Relaxed structures: amorphous SiO2/HfO2 with an oxide layer of 50% Al and 50% Pr

Each slab has the added oxide between SiO2 below and HfO2 above. Learned potentials melted, quenched and relaxed it. DFT then relaxed only its middle, for up to 12 steps.

A slab (Al4Hf24O108Pr4Si24), relaxed in r2SCAN:
164
Lattice="10.5 0 0 0 10.5 0 0 0 29" pbc="T T F"
O 0.076 7.246 5.194
O 2.615 6.814 5.37
O 7.717 6.801 5.724
O 3.907 4.44 5.775
O 1.752 9.341 5.836
O 5.443 2.107 5.861
O 6.523 4.466 5.912
Si 1.427 7.761 5.946
O 3.986 0.092 6.021
O 5.176 6.732 6.013
Si 9.23 7.217 6.124
Si 3.738 6.014 6.203
O 6.92 10.473 6.207
Si 5.208 3.607 6.338
O 9.103 8.836 6.309
Si 5.449 0.635 6.54
Si 6.545 5.991 6.48
Si 2.524 10.424 6.768
O 1.488 1.186 6.994
Si 8.323 10.082 6.977
O 9.348 0.839 7.179
O 10.342 3.313 7.208
O 9.539 5.99 7.168
O 1.266 7.563 7.563
Si 0.108 1.765 7.688
O 3.376 6.123 7.788
O 5.057 3.62 7.954
Si 10.142 4.735 7.988
O 6.45 5.825 8.13
O 5.37 0.556 8.16
O 2.964 9.984 8.287
O 7.96 9.428 8.404
O 1.083 5.178 8.599
Si 2.001 6.512 8.559
Si 5.653 4.68 9.018
Si 4.172 0.146 9.166
O 9.225 4.256 9.226
O 0.207 1.634 9.312
Si 8.288 9.726 9.942
O 3.705 1.465 9.992
O 6.781 4.044 9.956
O 2.273 7.113 9.991
O 4.544 5.146 10.124
O 4.763 9.581 10.234
O 9.919 9.762 10.167
O 7.76 0.696 10.436
Si 8.27 4.28 10.504
Si 0.199 0.632 10.61
O 7.592 8.534 10.754
O 1.681 0.459 11.18
O 8.612 5.603 11.329
Si 2.991 1.399 11.467
Si 2.253 7.256 11.593
O 8.239 3.107 11.665
Si 4.712 5.532 11.698
O 5.991 6.576 11.736
Si 8.257 1.483 11.777
Si 4.427 9.466 11.819
O 9.857 1.199 11.893
O 3.085 8.592 11.927
O 0.743 7.193 12.117
Si 6.903 7.894 12.066
O 3.264 6.109 12.247
O 2.828 2.723 12.293
O 4.026 0.444 12.397
Al 9.644 6.562 12.404
O 5.739 8.925 12.613
O 5.17 4.472 12.81
O 7.41 0.902 13.001
O 8.15 7.447 13.012
O 9.864 5.289 13.608
Pr 7.354 4.99 13.771
Pr 4.265 2.732 14.159
O 6.746 2.858 14.501
Si 7.075 1.27 14.587
O 2.852 8.702 14.552
O 0.183 9.577 14.636
O 5.968 6.554 14.938
O 5.561 0.616 14.984
O 2.631 1.272 15.155
Si 1.345 8.696 15.236
Pr 3.725 6.431 15.419
O 8.33 0.837 15.465
Hf 10.418 5.403 15.474
O 1.079 7.131 15.533
Pr 0.121 1.181 15.552
Hf 3.754 10.232 15.574
O 8.518 6.05 15.812
O 1.827 4.58 15.894
O 4.696 4.124 16.054
O 9.736 3.509 16.162
Al 7.008 6.826 16.288
O 4.598 8.483 16.578
O 1.861 9.578 16.602
O 7.244 8.195 17.448
O 4.061 0.365 17.588
O 6.474 5.772 17.621
O 0.007 5.499 17.755
O 3.528 5.773 17.757
O 7.122 0.208 17.933
O 10.351 0.358 17.878
O 7.177 3.224 17.919
Hf 5.244 4.12 17.922
Hf 1.881 4.395 17.851
Hf 9.132 3.841 18.048
Hf 5.516 9.437 18.036
O 0.038 8.35 18.168
O 3.303 3.093 18.303
Hf 8.789 9.452 18.25
Al 1.36 9.584 18.288
O 0.588 2.949 18.557
O 2.392 8.385 19.118
Hf 3.696 1.391 19.284
Hf 7.1 1.644 19.336
Hf 6.944 6.703 19.33
Hf 10.361 6.73 19.337
Al 10.484 1.434 19.446
Hf 3.534 6.876 19.408
O 5.322 7.946 19.379
O 8.95 2.451 19.52
O 5.339 2.598 19.463
O 1.685 0.445 19.601
O 8.742 5.347 19.64
O 8.609 7.886 19.603
O 1.743 5.603 19.733
O 5.262 0.091 19.828
O 5.281 5.378 19.82
O 8.811 0.058 19.886
O 0.025 6.557 21.434
O 3.508 6.558 21.435
O 7.019 6.551 21.432
O 0.022 1.31 21.453
O 3.513 1.31 21.452
O 7.019 1.305 21.45
O 0.021 4.028 21.645
O 3.521 4.029 21.646
O 7.02 4.023 21.636
O 0.023 9.282 21.636
O 3.519 9.282 21.636
O 7.021 9.278 21.629
Hf 1.77 5.145 21.924
Hf 5.271 5.139 21.919
Hf 8.771 5.139 21.919
Hf 1.771 10.401 21.933
Hf 5.271 10.395 21.928
Hf 8.772 10.395 21.929
Hf 0.02 2.558 23.04
Hf 3.52 2.559 23.039
Hf 7.02 2.556 23.036
Hf 0.022 7.805 23.02
Hf 3.519 7.807 23.021
Hf 7.021 7.804 23.015
O 1.769 1.263 23.415
O 5.271 1.26 23.406
O 8.77 1.258 23.408
O 1.769 6.512 23.399
O 5.269 6.511 23.386
O 8.772 6.508 23.387
O 8.769 8.948 23.445
O 5.273 8.951 23.447
O 1.77 3.707 23.459
O 5.274 3.705 23.458
O 8.767 3.703 23.457
O 1.771 8.955 23.452

A slab (Al4Hf24O108Pr4Si24), relaxed in r2SCAN:
164
Lattice="10.5 0 0 0 10.5 0 0 0 29" pbc="T T F"
O 3.533 9.895 5.235
O 1.272 0.677 5.324
O 3.287 2.171 5.291
O 3.229 7.18 5.584
O 9.991 2.781 5.678
Si 2.821 0.724 5.838
O 2.45 4.68 5.802
O 9.232 0.253 6.027
O 5.011 3.895 5.979
Si 0.002 1.269 6.085
O 7.404 2.807 6.134
Si 3.462 3.5 6.198
Si 3.416 8.642 6.265
Si 2.376 6.126 6.496
Si 8.826 3.444 6.606
O 8.62 5.064 6.705
O 0.836 6.633 6.658
Si 6.089 3.212 6.982
O 1.993 8.897 7.061
O 4.726 8.61 7.199
O 7.237 9.408 7.153
Si 8.752 9.887 7.327
O 3.221 0.674 7.444
O 6.768 6.92 7.398
O 9.786 8.64 7.499
O 0.48 1.343 7.644
Si 0.744 7.982 7.588
O 5.498 1.942 7.804
O 3.233 3.182 7.797
Si 7.53 5.58 7.82
Si 6.188 8.374 7.816
O 6.457 4.384 8.033
O 3.021 6.167 8.011
O 9.069 2.975 8.148
Si 3.953 1.817 8.346
O 8.807 0.345 8.646
Si 9.789 1.639 8.705
O 1.165 7.678 9.124
O 8.142 5.821 9.335
Si 2.429 6.685 9.408
O 5.976 8.599 9.408
O 3.763 1.827 9.926
O 3.714 7.327 10.11
O 10.448 1.558 10.193
O 1.878 5.574 10.396
Si 4.705 8.521 10.385
O 3.758 9.832 10.462
Si 8.349 5.994 10.975
Si 4.136 0.804 11.109
O 9.943 6.335 11.183
O 8.281 0.774 11.274
O 5.734 0.817 11.352
O 7.62 7.435 11.376
Si 9.845 0.941 11.582
Si 0.945 5.945 11.68
O 5.181 8.32 11.932
O 7.768 4.877 11.981
O 10.371 10.029 12.241
Si 7.034 0.651 12.276
O 0.828 4.442 12.285
O 3.259 0.913 12.477
Si 6.711 8.039 12.53
O 10.093 2.102 12.685
O 1.635 6.954 12.759
O 7.112 9.597 12.954
Si 0.678 3.165 13.197
Pr 3.133 9.023 13.38
O 7.182 1.672 13.485
O 4.729 2.912 13.641
O 2.057 2.524 13.711
Si 10.105 9.333 13.736
O 6.399 7.045 13.757
O 9.641 7.823 13.843
Si 3.75 1.705 13.971
Pr 6.722 4.058 13.952
O 4.592 0.258 14.295
O 0.105 3.815 14.609
O 1.095 9.516 14.555
O 9.297 10.303 14.764
Pr 0.378 6.265 15.035
Pr 6.815 0.174 15.322
O 3.969 8.171 15.322
O 2.323 4.738 15.439
O 3.187 1.827 15.59
Al 1.75 2.964 15.559
O 5.129 5.203 15.639
Hf 5.601 7.13 15.601
Al 9.424 3.138 15.79
O 8.462 4.748 15.754
Al 0.3 0.043 15.891
O 0.339 1.792 15.904
O 8.033 2.074 16.069
O 7.058 8.388 16.189
Hf 3.509 4.97 16.943
O 1.912 6.983 17.064
O 1.939 10.266 17.141
O 9.736 6.718 17.34
O 9.959 9.848 17.32
O 2.051 3.248 17.373
O 4.536 3.204 17.433
O 4.587 10.325 17.425
O 9.811 3.517 17.53
O 4.506 6.888 17.466
Hf 3.159 8.571 17.555
Hf 3.234 1.47 17.654
Al 8.599 5.102 17.691
O 7.471 10.489 17.682
Hf 8.374 8.422 17.79
O 7.338 6.409 17.995
Hf 8.299 1.876 18.088
O 7.417 3.774 18.28
Hf 0.642 6.756 18.892
Hf 0.747 3.407 18.99
O 1.815 5.127 19.042
Hf 0.619 10.222 18.973
Hf 5.864 10.322 19.016
O 1.73 1.478 19.094
Hf 5.665 3.275 19.056
Hf 5.749 6.919 19.078
O 1.789 8.547 19.107
O 6.968 8.59 19.244
O 4.391 1.534 19.432
O 9.744 1.499 19.426
O 6.851 1.604 19.417
O 4.791 5.095 19.434
O 9.706 5.135 19.403
O 4.441 8.591 19.386
O 9.711 8.518 19.467
O 0.386 3.308 21.132
O 5.633 3.313 21.116
O 0.386 6.81 21.132
O 5.634 6.815 21.112
O 0.384 10.306 21.129
O 5.633 10.316 21.115
O 3.108 3.313 21.314
O 8.36 3.316 21.32
O 3.105 6.813 21.309
O 8.362 6.818 21.321
O 3.106 10.31 21.31
O 8.358 10.319 21.322
Hf 4.225 1.563 21.596
Hf 9.476 1.566 21.616
Hf 4.224 5.065 21.596
Hf 9.477 5.066 21.616
Hf 4.224 8.563 21.594
Hf 9.476 8.569 21.615
Hf 1.645 3.31 22.711
Hf 6.886 3.317 22.703
Hf 1.644 6.811 22.711
Hf 6.886 6.818 22.701
Hf 1.644 10.309 22.709
Hf 6.885 10.318 22.704
O 0.353 1.56 23.085
O 2.795 1.56 23.128
O 5.595 1.57 23.072
O 8.036 1.569 23.138
O 0.349 5.059 23.089
O 2.792 5.064 23.128
O 5.593 5.07 23.07
O 8.033 5.068 23.133
O 0.349 8.566 23.088
O 2.793 8.558 23.128
O 5.593 8.568 23.068
O 8.033 8.569 23.134

A slab (Al4Hf24O108Pr4Si24), relaxed in r2SCAN:
164
Lattice="10.5 0 0 0 10.5 0 0 0 29" pbc="T T F"
O 6.418 1.572 5.291
O 6.151 4.342 5.317
O 4.098 6.416 5.293
O 1.29 6.825 5.337
O 9.166 7.465 5.437
O 8.534 3.008 5.464
O 7.341 9.453 5.598
O 0.769 2.7 5.863
Si 6.956 3.012 5.861
O 10.021 4.987 5.926
Si 5.498 5.743 5.925
O 6.619 6.899 5.869
O 4.811 10.078 5.856
Si 2.75 7.057 6.032
Si 6.309 0.128 6.051
Si 10.364 6.546 6.067
Si 7.791 7.989 6.151
O 2.642 0.963 6.321
Si 9.867 3.431 6.272
O 2.774 8.665 6.262
Si 3.431 10.082 6.685
Si 2.055 2.389 6.819
O 3.116 3.634 6.84
O 5.06 5.32 7.431
O 2.64 6.227 7.425
O 6.863 2.955 7.494
O 6.517 0.387 7.636
O 10.346 6.828 7.678
O 9.66 3.035 7.847
Si 3.524 4.917 7.784
O 8.091 8.083 7.759
O 3.594 10.123 8.292
O 1.585 2.335 8.378
Si 6.589 1.735 8.521
Si 9.029 7.041 8.598
O 10.304 0.401 8.809
Si 0.018 2.009 8.799
O 8.13 5.674 8.772
O 3.428 4.614 9.346
O 5.242 2.176 9.353
O 1.708 8.715 9.52
O 7.591 1.262 9.736
Al 0.103 9.44 9.717
Si 3.054 9.581 9.69
O 9.618 7.926 9.865
O 10.08 2.596 10.24
Si 7.233 5.637 10.178
O 6.316 6.992 10.166
O 6.505 4.203 10.342
O 4.188 8.643 10.343
O 2.73 0.417 10.636
Si 5.528 2.974 10.743
Si 3.042 4.499 10.915
Si 5.599 8.206 11.001
O 6.461 9.614 11.049
O 1.839 3.448 11.068
Si 7.216 0.567 11.174
O 0.534 9.839 11.448
Si 0.38 3.047 11.541
O 8.206 5.739 11.459
O 4.294 3.606 11.563
O 2.649 5.866 11.587
O 6.11 1.752 11.756
Si 1.661 0.449 11.867
Pr 1 7.384 12.008
O 8.405 0.442 12.203
O 10.145 4.224 12.321
O 0.655 1.671 12.397
O 5.257 7.535 12.432
Si 8.969 5.264 12.804
O 2.549 0.277 13.214
O 9.718 6.577 13.37
O 2.772 8.202 13.367
Si 4.359 7.964 13.747
O 0.274 8.91 13.827
Hf 9.561 0.352 13.902
Pr 4.882 1.148 13.898
O 8.047 4.521 13.884
O 5.05 9.349 14.227
Al 1.87 9.502 14.291
O 8.963 1.983 14.628
O 4.413 6.855 14.909
O 8.49 9.588 14.906
O 5.297 3.097 15.016
Al 9.025 3.613 15.143
O 7.553 7.07 15.167
Hf 9.416 7.798 15.168
O 0.734 0.363 15.335
O 0.051 4.363 15.347
Pr 6.075 5.312 15.313
O 6.171 0.714 15.749
O 0.743 7.078 15.916
O 2.673 9.471 15.857
Pr 6.518 8.975 16.238
O 7.877 3.798 16.488
Al 0.623 5.416 16.558
Si 1.593 0.005 16.668
Hf 6.172 2.413 16.732
Hf 2.47 7.691 17.144
O 8.849 8.103 17.189
O 2.279 1.202 17.443
O 4.465 8.197 17.376
O 5.559 4.476 17.557
O 1.023 9.293 17.631
O 1.964 5.764 17.722
O 10.043 5.037 17.912
O 4.9 1.752 18.13
O 7.531 2.005 18.305
Hf 8.362 4.031 18.581
O 6.646 8.85 18.788
O 7.486 5.921 18.943
O 2.621 8.024 19.093
Hf 8.476 7.991 19.066
Hf 2.928 1.787 19.306
Hf 4.701 8.645 19.295
O 1.893 3.422 19.393
Hf 5.637 5.059 19.436
Hf 0.772 5.01 19.537
Hf 6.122 1.805 19.745
O 9.553 9.626 19.683
Hf 0.973 9.073 19.751
O 1.762 0.275 19.927
O 10.229 6.984 19.947
O 4.65 0.1 20.028
O 6.94 3.641 20.044
O 9.767 3.71 19.99
O 4.821 6.812 20.033
O 4.526 3.234 20.051
O 3.002 1.678 21.658
O 8.251 1.678 21.661
O 3.002 5.18 21.658
O 8.251 5.179 21.66
O 3.002 8.678 21.657
O 8.252 8.676 21.66
O 0.279 1.675 21.86
O 5.53 1.677 21.856
O 0.279 5.175 21.858
O 5.53 5.176 21.855
O 0.28 8.675 21.857
O 5.53 8.677 21.854
Hf 4.418 3.428 22.141
Hf 9.667 3.424 22.146
Hf 4.417 6.927 22.14
Hf 9.667 6.924 22.145
Hf 4.419 10.428 22.142
Hf 9.669 10.423 22.145
Hf 1.755 1.674 23.245
Hf 7.004 1.676 23.245
Hf 1.755 5.174 23.245
Hf 7.004 5.176 23.245
Hf 1.756 8.673 23.244
Hf 7.003 8.676 23.244
O 3.05 3.426 23.613
O 8.3 3.428 23.619
O 3.051 6.927 23.616
O 8.3 6.927 23.62
O 3.052 10.426 23.614
O 8.301 10.425 23.618
O 0.61 3.425 23.673
O 5.859 3.428 23.669
O 0.611 6.924 23.67
O 5.859 6.927 23.667
O 0.61 10.423 23.67
O 5.859 10.427 23.667

A slab (Al4Hf24O108Pr4Si24), relaxed in r2SCAN:
164
Lattice="10.5 0 0 0 10.5 0 0 0 29" pbc="T T F"
O 5.259 4.156 5.33
O 2.559 4.74 5.261
O 4.433 6.752 5.274
O 10.474 4.151 5.598
Si 4.066 5.213 5.708
O 2.59 8.597 5.707
O 5.955 1.586 5.815
O 5.133 9.379 5.77
O 7.864 3.404 6.008
O 10.284 9.016 5.986
Si 4.122 8.143 6.114
Si 6.244 3.152 6.195
Si 1.242 4.993 6.212
O 0.971 6.608 6.244
O 7.634 10.082 6.272
Si 6.064 0.06 6.429
Si 1.165 8.214 6.415
Si 9.262 3.897 6.673
Si 8.955 9.348 6.911
O 3.843 5.244 7.307
O 9.126 5.378 7.314
O 8.441 7.936 7.485
O 5.896 3.523 7.741
O 4.256 7.725 7.712
O 1.379 4.453 7.764
O 5.434 0.229 7.929
O 9.848 2.943 7.887
O 1.408 8.662 7.948
O 6.817 6.023 8.088
O 9.446 10.3 8.125
Si 8.358 6.497 8.165
Si 3.867 6.323 8.501
Si 6.134 4.733 8.802
Si 0.545 3.571 8.861
O 2.41 6.46 9.091
Si 5.81 0.571 9.431
O 7.421 0.839 9.402
Si 1.78 7.913 9.354
O 4.866 5.556 9.482
Si 8.889 0.185 9.593
O 1.531 2.614 9.646
O 8.681 6.45 9.758
O 0.021 4.67 9.962
O 0.399 7.513 10.054
O 10.076 1.095 10.204
O 6.715 4.09 10.232
O 5.071 9.798 10.204
O 2.287 0.362 10.339
O 5.136 1.741 10.287
O 2.869 8.522 10.392
Si 10.111 6.151 10.452
Si 1.111 1.41 10.628
O 8.597 9.565 10.741
Si 3.536 9.928 10.838
Si 6.289 4.051 11.831
Al 5.291 1.157 11.948
O 2.54 5.936 12.007
O 5.263 5.3 12.076
O 10.305 6.2 12.093
O 1.019 1.804 12.2
O 3.929 0.036 12.315
O 7.019 0.645 12.301
Si 8.2 9.957 12.283
O 5.583 2.736 12.668
Si 1.281 6.699 12.74
O 7.558 4.08 12.827
Si 3.959 5.887 12.794
O 1.331 8.294 12.796
O 9.527 0.209 12.916
O 7.805 8.668 13.106
O 4.235 7.461 13.241
Si 0.048 1.374 13.436
Hf 7.62 2.195 13.856
O 9.578 2.516 14.044
O 3.836 5.078 14.195
O 1.206 6.191 14.277
Pr 9.103 7.256 14.273
Pr 2.124 9.389 14.617
O 1.016 0.917 14.657
Si 4.803 7.798 14.72
O 7.497 0.428 14.877
O 4.766 9.392 15.024
O 6.272 7.275 15.054
O 8.337 5.342 15.267
O 0.18 8.546 15.405
Pr 5.983 4.82 15.477
O 7.053 2.809 15.642
Hf 2.381 5.298 15.728
O 3.707 7.209 15.833
Hf 6.672 9.557 15.881
O 0.68 4.292 16.06
Al 9.483 4.681 16.348
O 3.539 3.816 16.417
O 8.325 8.484 16.399
Pr 0.64 1.956 16.862
Al 10.126 9.262 16.88
O 9.144 3.235 17.326
O 1.293 9.974 17.339
O 6.27 0.361 17.414
O 9.245 0.456 17.416
O 5.76 5.763 17.65
O 2.452 6.086 17.649
Hf 7.481 2.105 17.716
O 9.212 5.833 17.715
O 2.767 1.55 17.776
Al 3.947 2.819 17.803
O 5.995 8.323 17.761
O 5.695 3.002 17.868
Hf 4.224 7.195 17.959
Hf 7.914 7.468 18.244
O 9.745 8.498 18.475
O 3.79 8.989 18.778
O 0.718 3.627 18.939
Hf 2.404 0.01 19.025
Hf 5.756 9.973 19.196
O 7.629 3.573 19.294
O 3.839 3.784 19.279
Hf 5.84 4.596 19.308
Hf 9.445 4.615 19.291
Hf 2.133 4.967 19.324
Hf 9.201 10.216 19.362
O 7.536 0.958 19.608
O 7.54 8.934 19.601
O 0.542 0.67 19.716
O 7.526 6.104 19.741
O 4.138 6.264 19.736
O 4.229 0.798 19.756
O 0.487 6.037 19.838
O 2.315 4.951 21.394
O 5.817 4.952 21.395
O 9.318 4.951 21.393
O 2.317 10.2 21.396
O 5.815 10.201 21.396
O 9.319 10.2 21.396
O 2.317 2.226 21.588
O 5.817 2.226 21.59
O 9.314 2.227 21.588
O 2.316 7.478 21.586
O 5.817 7.478 21.589
O 9.316 7.477 21.588
Hf 0.565 1.111 21.878
Hf 4.066 1.111 21.879
Hf 7.565 1.112 21.879
Hf 0.565 6.362 21.876
Hf 4.066 6.362 21.877
Hf 7.566 6.362 21.877
Hf 2.317 3.697 22.977
Hf 5.817 3.698 22.978
Hf 9.316 3.698 22.977
Hf 2.317 8.947 22.978
Hf 5.817 8.948 22.979
Hf 9.318 8.947 22.979
O 7.566 2.55 23.406
O 0.566 2.55 23.401
O 4.066 2.55 23.404
O 0.565 4.992 23.351
O 4.065 4.992 23.351
O 7.568 4.991 23.351
O 0.567 7.799 23.402
O 4.065 7.8 23.403
O 7.567 7.799 23.405
O 0.567 10.242 23.353
O 4.066 10.241 23.354
O 7.566 10.24 23.353

A slab (Al4Hf24O108Pr4Si24), relaxed in r2SCAN:
164
Lattice="10.5 0 0 0 10.5 0 0 0 29" pbc="T T F"
O 8.712 0.802 5.313
O 0.924 1.578 5.427
O 3.571 0.845 5.48
O 3.072 6.178 5.468
O 9.361 3.34 5.555
O 2.744 3.464 5.568
O 6.132 10.405 5.711
O 8.337 8.736 5.754
Si 9.87 1.815 5.892
O 0.664 5.128 5.876
O 4.128 8.732 5.938
Si 2.43 1.911 5.996
O 8.807 6.131 5.964
Si 2.249 4.91 6.117
Si 7.721 10.218 6.056
Si 4.583 10.281 6.237
Si 9.651 4.77 6.298
Si 3.612 7.319 6.525
Si 8.448 7.494 6.794
O 4.711 6.505 7.403
O 9.931 1.533 7.496
O 7.008 7.413 7.488
O 2.352 7.602 7.534
O 2.51 1.845 7.624
O 2.392 4.998 7.742
O 7.852 10.403 7.669
O 4.439 0.126 7.84
O 9.295 4.494 7.871
O 9.434 7.773 8.072
O 7.606 2.42 8.165
Si 8.604 1.15 8.35
O 6.715 4.896 8.253
Si 6.062 6.389 8.263
Si 3.667 1.329 8.642
Si 7.96 3.932 8.623
Si 2.115 6.365 8.573
O 4.771 2.489 9.018
O 0.644 6.32 9.241
Si 9.958 7.367 9.527
O 5.888 6.805 9.82
O 8.882 1.107 9.938
O 3.083 6.407 9.862
O 3.041 0.743 10.006
O 8.358 3.78 10.185
O 8.775 6.73 10.443
O 0.022 8.588 10.414
Si 5.27 2.822 10.521
O 5.368 4.41 10.742
O 6.625 2.033 10.917
Si 8.242 2.292 10.896
Si 5.612 5.934 11.157
Si 2.88 6.458 11.467
Si 2.57 1.015 11.578
O 4.264 2.229 11.62
O 1.338 10.425 11.607
O 1.737 2.429 11.723
Si 0.903 8.921 11.73
Si 8.206 6.968 11.932
O 2.085 7.796 11.892
O 2.22 5.097 12.021
O 4.398 6.55 12.023
O 6.878 6.044 12.176
O 7.748 8.497 12.222
O 8.855 2.296 12.332
Si 1.855 3.673 12.73
Al 4.961 1.253 12.912
O 5.823 10.234 12.869
O 3.345 0.472 12.965
O 9.156 6.454 13.113
O 0.071 8.762 13.122
Si 7.146 9.498 13.349
O 0.389 3.945 13.383
O 5.846 2.32 13.974
O 2.821 3.288 13.977
Al 10.184 5.376 14.014
O 8.265 10.475 14.019
Pr 9.124 2.371 14.479
Si 0.271 8.249 14.625
O 0.768 6.631 14.704
O 6.678 8.661 14.743
O 8.997 4.679 15.067
O 3.596 6.982 15.115
Pr 3.796 9.219 15.067
Pr 7.35 6.228 15.154
O 1.442 8.996 15.446
O 9.393 8.316 15.516
O 0.643 1.628 15.724
Al 2.245 6.153 15.744
O 3.956 1.292 15.784
Hf 2.385 2.588 15.78
Hf 5.701 2.355 15.87
O 6.281 4.323 16.035
Hf 7.987 9.888 15.996
O 7.41 1.364 16.129
O 1.647 4.492 16.084
O 4.388 3.351 17.427
O 4.274 9.226 17.437
O 1.884 6.501 17.464
O 7.001 6.638 17.462
O 6.857 9.398 17.525
O 9.351 10.249 17.524
O 9.648 3.096 17.647
O 9.744 6.278 17.701
Pr 0.509 8.38 17.728
Hf 0.25 1.299 17.795
O 1.79 2.664 17.943
Hf 5.7 4.968 17.883
O 4.59 6.609 17.86
Hf 0.534 4.727 17.969
O 1.678 10.479 18.148
Al 5.692 8.119 18.203
O 7.267 4.578 19.068
Hf 3.337 9.866 19.117
O 7.329 1.255 19.232
Hf 3.344 3.09 19.191
Hf 8.378 6.48 19.165
Hf 3.097 6.572 19.229
Hf 8.426 2.891 19.292
Hf 8.075 9.864 19.258
O 2.015 4.783 19.352
O 7.068 8.089 19.534
O 2.052 8.239 19.451
O 4.099 1.243 19.595
O 9.571 8.293 19.598
O 9.932 1.35 19.674
O 4.564 4.705 19.666
O 9.773 4.718 19.715
O 4.566 8.252 19.73
O 3.332 2.979 21.328
O 8.586 2.998 21.328
O 3.337 6.469 21.334
O 8.589 6.497 21.327
O 3.331 9.992 21.337
O 8.584 9.986 21.336
O 0.609 2.991 21.53
O 5.861 2.988 21.516
O 0.617 6.491 21.527
O 5.862 6.485 21.517
O 0.61 9.988 21.542
O 5.856 9.989 21.532
Hf 4.74 1.24 21.818
Hf 9.997 1.241 21.82
Hf 4.741 4.735 21.812
Hf 9.997 4.743 21.814
Hf 4.748 8.234 21.816
Hf 9.997 8.238 21.825
Hf 2.081 2.987 22.917
Hf 7.325 2.993 22.908
Hf 2.08 6.482 22.919
Hf 7.33 6.488 22.909
Hf 2.082 9.986 22.926
Hf 7.328 9.99 22.916
O 3.371 1.239 23.294
O 6.178 1.246 23.341
O 8.617 1.247 23.282
O 0.927 4.741 23.346
O 3.37 4.726 23.288
O 6.176 4.739 23.338
O 8.617 4.747 23.279
O 3.372 8.23 23.282
O 6.181 8.236 23.34
O 8.62 8.239 23.292
O 0.93 1.241 23.351
O 0.932 8.233 23.356

A slab (Al4Hf24O108Pr4Si24), relaxed in r2SCAN:
164
Lattice="10.5 0 0 0 10.5 0 0 0 29" pbc="T T F"
O 4.519 5.859 5.226
O 4.384 8.617 5.328
O 6.736 7.377 5.365
O 4.951 3.143 5.561
O 8.844 5.83 5.703
Si 5.155 7.275 5.749
O 5.227 0.574 5.763
O 8.979 3.137 5.902
O 2.621 10.382 6.015
O 0.638 4.596 6.16
Si 4.517 4.554 6.217
Si 4.161 9.939 6.234
Si 8.043 7.101 6.3
O 8.569 0.456 6.408
Si 9.541 4.578 6.419
O 9.036 8.365 6.362
O 1.422 2.11 6.47
Si 5.426 1.963 6.577
Si 8.461 1.982 6.924
O 3.075 4.313 6.91
Si 1.624 3.633 7.024
Si 1.598 0.597 7.05
O 6.899 2.22 7.143
Si 9.264 9.726 7.198
O 0.322 10.137 7.243
O 5.689 4.797 7.324
O 5.017 7.252 7.375
O 7.51 6.721 7.797
O 4.508 1.939 7.931
O 4.37 9.854 7.874
O 9.303 4.631 8.052
Si 6.006 6.187 8.096
O 9.339 2.092 8.305
O 2.257 0.732 8.529
O 1.1 3.578 8.577
Si 3.866 0.668 8.715
O 8.564 9.489 8.666
Si 10.008 3.449 8.937
O 5.682 6.118 9.662
O 4.153 0.233 10.236
O 10.054 7.923 10.162
Si 9.24 9.329 10.159
O 9.606 3.678 10.452
O 10.193 0.013 10.807
O 7.358 2.284 11.067
Si 5.064 6.617 11.063
O 4.981 8.256 11.076
O 7.914 9.152 11.09
O 3.571 6.039 11.29
O 1.711 1.709 11.482
O 0.868 5.988 11.472
Si 4.496 9.754 11.475
Si 8.678 3.03 11.607
Si 10.176 7.108 11.576
O 4.329 2.54 11.694
O 8.691 6.486 11.87
O 5.903 0.09 11.974
Si 0.356 0.951 11.994
Al 5.93 1.99 12.002
Si 2.278 5.618 12.184
O 6.06 5.97 12.196
O 9.727 2.064 12.384
Si 2.857 2.502 12.355
Si 7.217 9.644 12.425
O 2.344 4.041 12.536
O 8.149 4.167 12.64
Si 7.594 5.699 12.743
O 10.467 8.155 12.722
O 3.494 9.763 12.691
O 8.235 0.053 13.294
O 0.822 0.226 13.405
O 6.633 8.573 13.457
O 2.406 6.431 13.584
O 6.342 2.275 13.688
O 2.978 1.728 13.805
Al 2.543 10.359 14.047
O 7.473 5.995 14.334
Al 7.618 1.295 14.407
Pr 9.904 9.18 14.575
Si 1.785 7.127 14.918
O 1.988 8.744 14.871
Al 6.42 9.092 15.122
O 9.068 1.852 15.161
O 0.19 6.963 15.229
O 6.498 0.316 15.377
Pr 4.758 2.04 15.478
Pr 5.288 5.851 15.61
O 3.388 0.128 15.751
O 5.005 8.304 15.823
Pr 9.067 5.493 15.993
O 7.838 8.525 16.035
O 0.457 3.992 16.074
O 3.83 4.06 16.052
O 2.589 6.355 16.115
O 6.84 4.116 16.316
Hf 0.004 2.01 16.421
O 0.251 10.399 16.617
Hf 2.208 4.523 17.096
Hf 3.787 9.294 17.109
O 1.87 2.469 17.642
O 6.172 6.737 17.635
O 5.741 1.93 17.732
O 9.145 2.163 17.84
O 9.379 7.394 17.809
O 2.148 8.319 17.958
Hf 7.388 8.411 17.991
Hf 7.257 3.313 18.056
Hf 0.204 9.06 18.12
O 8.714 4.787 18.277
O 5.766 9.604 18.278
O 3.528 0.153 18.637
O 3.58 5.437 18.583
O 0.9 5.457 18.651
O 8.761 9.794 18.73
Hf 5.397 0.912 19.33
O 6.205 4.338 19.328
Hf 2.159 1.487 19.383
Hf 5.499 6.105 19.396
Hf 9.485 6.162 19.393
Hf 2.283 6.794 19.386
O 0.686 10.493 19.373
Hf 9.326 1.078 19.534
O 7.407 1.86 19.846
O 7.493 7.256 19.814
O 0.421 7.678 19.926
O 3.953 2.241 19.99
O 0.377 2.38 20.019
O 4.061 7.57 19.966
O 5.699 1.049 21.591
O 9.194 1.049 21.591
O 2.207 1.051 21.589
O 2.203 6.307 21.564
O 5.697 6.303 21.569
O 9.195 6.304 21.565
O 2.203 3.578 21.774
O 5.699 3.576 21.785
O 9.199 3.575 21.78
O 2.206 8.834 21.763
O 5.708 8.832 21.766
O 9.203 8.833 21.764
Hf 0.454 7.718 22.043
Hf 3.955 7.715 22.044
Hf 7.454 7.714 22.047
Hf 0.452 2.463 22.072
Hf 3.95 2.46 22.077
Hf 7.448 2.462 22.078
Hf 2.203 5.056 23.153
Hf 5.699 5.056 23.16
Hf 9.201 5.056 23.155
Hf 2.206 10.294 23.167
Hf 5.706 10.293 23.17
Hf 9.204 10.293 23.169
O 0.453 1.089 23.542
O 0.45 6.348 23.515
O 3.948 6.347 23.522
O 7.448 6.348 23.523
O 3.953 1.088 23.551
O 7.448 1.09 23.552
O 0.453 3.908 23.59
O 3.947 3.905 23.597
O 7.451 3.908 23.595
O 0.455 9.145 23.581
O 3.957 9.144 23.581
O 7.458 9.145 23.586
